Relaxed structures from a DFT study of Mo(C6H6)2 adsorbed on diamond(100)-(2×1), with one H on each dimer atom

They can include metastable forms and reference structures, such as a clean host or a free molecule. Learned potentials proposed many of the starting structures, and made any amorphous part.

A slab (C140H44Mo), relaxed in r2SCAN+rVV10 with the first 64 atoms held:
185
Lattice="10.0616 0 0 0 10.0616 0 0 0 29" pbc="T T F"
H 0 0.053 5.001
H 2.515 0.054 5
H 5.031 0.055 5
H 7.546 0.054 5
H 0 2.539 5.028
H 2.516 2.54 5.028
H 5.031 2.541 5.029
H 7.546 2.54 5.028
H 0 5.085 5
H 2.516 5.085 5
H 5.031 5.085 5.001
H 7.546 5.085 5
H 0 7.57 5.028
H 2.517 7.57 5.029
H 5.031 7.57 5.028
H 7.545 7.57 5.029
C 0 0.473 6.012
C 2.515 0.473 6.011
C 5.031 0.474 6.012
C 7.546 0.473 6.011
C 0 2.096 6.029
C 2.515 2.097 6.029
C 5.031 2.097 6.03
C 7.546 2.097 6.029
C 0 5.504 6.012
C 2.515 5.504 6.012
C 5.031 5.504 6.012
C 7.546 5.504 6.012
C 0 7.127 6.03
C 2.516 7.127 6.03
C 5.031 7.127 6.029
C 7.546 7.127 6.03
C 1.258 0.11 6.818
C 3.773 0.11 6.818
C 6.288 0.11 6.818
C 8.804 0.11 6.818
C 1.258 2.446 6.843
C 3.773 2.446 6.844
C 6.289 2.446 6.844
C 8.804 2.446 6.843
C 1.258 5.141 6.818
C 3.773 5.141 6.819
C 6.288 5.141 6.819
C 8.804 5.141 6.818
C 1.258 7.477 6.843
C 3.774 7.477 6.843
C 6.288 7.477 6.843
C 8.804 7.477 6.843
C 1.258 3.808 7.638
C 3.773 3.808 7.638
C 6.289 3.808 7.638
C 8.804 3.808 7.638
C 1.258 8.839 7.638
C 3.773 8.839 7.638
C 6.288 8.839 7.638
C 8.804 8.839 7.638
C 1.258 1.258 7.823
C 3.773 1.258 7.823
C 6.288 1.258 7.823
C 8.804 1.258 7.823
C 1.258 6.289 7.823
C 3.773 6.289 7.824
C 6.288 6.289 7.824
C 8.804 6.289 7.823
C 0 3.809 8.563
C 2.515 3.809 8.563
C 5.031 3.809 8.563
C 7.546 3.809 8.563
C 0 8.839 8.563
C 2.515 8.839 8.563
C 5.03 8.84 8.563
C 7.546 8.839 8.563
C 0 1.261 8.675
C 2.515 1.261 8.675
C 5.031 1.261 8.675
C 7.546 1.261 8.675
C 0 6.292 8.675
C 2.515 6.292 8.675
C 5.031 6.292 8.675
C 7.546 6.292 8.675
C 0 2.556 9.456
C 2.515 2.556 9.457
C 5.031 2.556 9.456
C 7.546 2.556 9.457
C 0 7.587 9.456
C 2.515 7.587 9.456
C 5.031 7.587 9.456
C 7.546 7.587 9.456
C 0 0.008 9.568
C 2.515 0.008 9.568
C 5.031 0.008 9.568
C 7.546 0.008 9.568
C 0 5.039 9.569
C 2.515 5.039 9.569
C 5.031 5.039 9.569
C 7.546 5.039 9.569
C 1.258 2.558 10.308
C 3.773 2.559 10.308
C 6.288 2.558 10.308
C 8.804 2.558 10.308
C 1.258 7.59 10.308
C 3.773 7.59 10.308
C 6.288 7.59 10.307
C 8.804 7.59 10.307
C 1.258 0.009 10.493
C 3.773 0.009 10.493
C 6.288 0.008 10.493
C 8.804 0.008 10.493
C 1.258 5.04 10.495
C 3.773 5.04 10.495
C 6.289 5.04 10.495
C 8.804 5.04 10.495
C 1.258 1.371 11.288
C 3.773 1.371 11.288
C 6.288 1.37 11.286
C 8.804 1.37 11.286
C 1.258 3.707 11.315
C 3.773 3.707 11.314
C 6.289 3.706 11.315
C 8.804 3.706 11.315
C 1.258 6.402 11.288
C 3.773 6.402 11.289
C 6.288 6.402 11.288
C 8.804 6.402 11.288
C 1.258 8.738 11.313
C 3.773 8.738 11.313
C 6.289 8.738 11.313
C 8.804 8.738 11.313
C 0 1.719 12.101
C 2.515 1.72 12.102
C 5.031 1.719 12.101
C 7.546 1.718 12.099
C 0 3.343 12.121
C 2.515 3.344 12.12
C 5.031 3.343 12.121
C 7.546 3.341 12.123
C 0.001 6.753 12.101
C 2.515 6.753 12.102
C 5.03 6.753 12.101
C 7.546 6.754 12.1
C 0 8.376 12.119
C 2.515 8.376 12.119
C 5.031 8.376 12.12
C 7.546 8.375 12.119
H 0.003 1.27 13.1
H 2.516 1.278 13.104
H 5.027 1.271 13.1
H 7.546 1.263 13.094
H 2.515 3.762 13.132
H 5.033 3.76 13.134
H 7.546 3.756 13.138
H 10.06 3.76 13.135
H 0.006 6.313 13.103
H 2.514 6.311 13.104
H 5.027 6.314 13.103
H 7.545 6.316 13.1
H 2.515 8.794 13.131
H 5.032 8.793 13.132
H 7.546 8.79 13.133
H 10.06 8.794 13.132
H 8.796 2.077 14.84
H 6.285 5.598 14.836
H 8.789 5.589 14.798
H 6.296 2.084 14.854
C 8.26 5.617 15.744
C 6.843 2.066 15.79
C 8.26 2.063 15.782
C 6.843 5.623 15.766
H 0.01 5.613 16.942
H 5.058 2.089 17.027
C 6.141 2.074 17.021
C 8.977 2.067 17.004
H 10.061 2.076 16.996
Mo 7.564 3.854 17
H 5.069 5.634 17.019
C 6.152 5.641 17.003
C 8.988 5.629 16.96
C 6.858 2.079 18.243
C 8.275 2.075 18.235
C 8.297 5.647 18.197
C 6.88 5.653 18.219
H 8.853 5.646 19.127
H 6.322 2.096 19.185
H 8.822 2.088 19.171
H 6.353 5.657 19.166
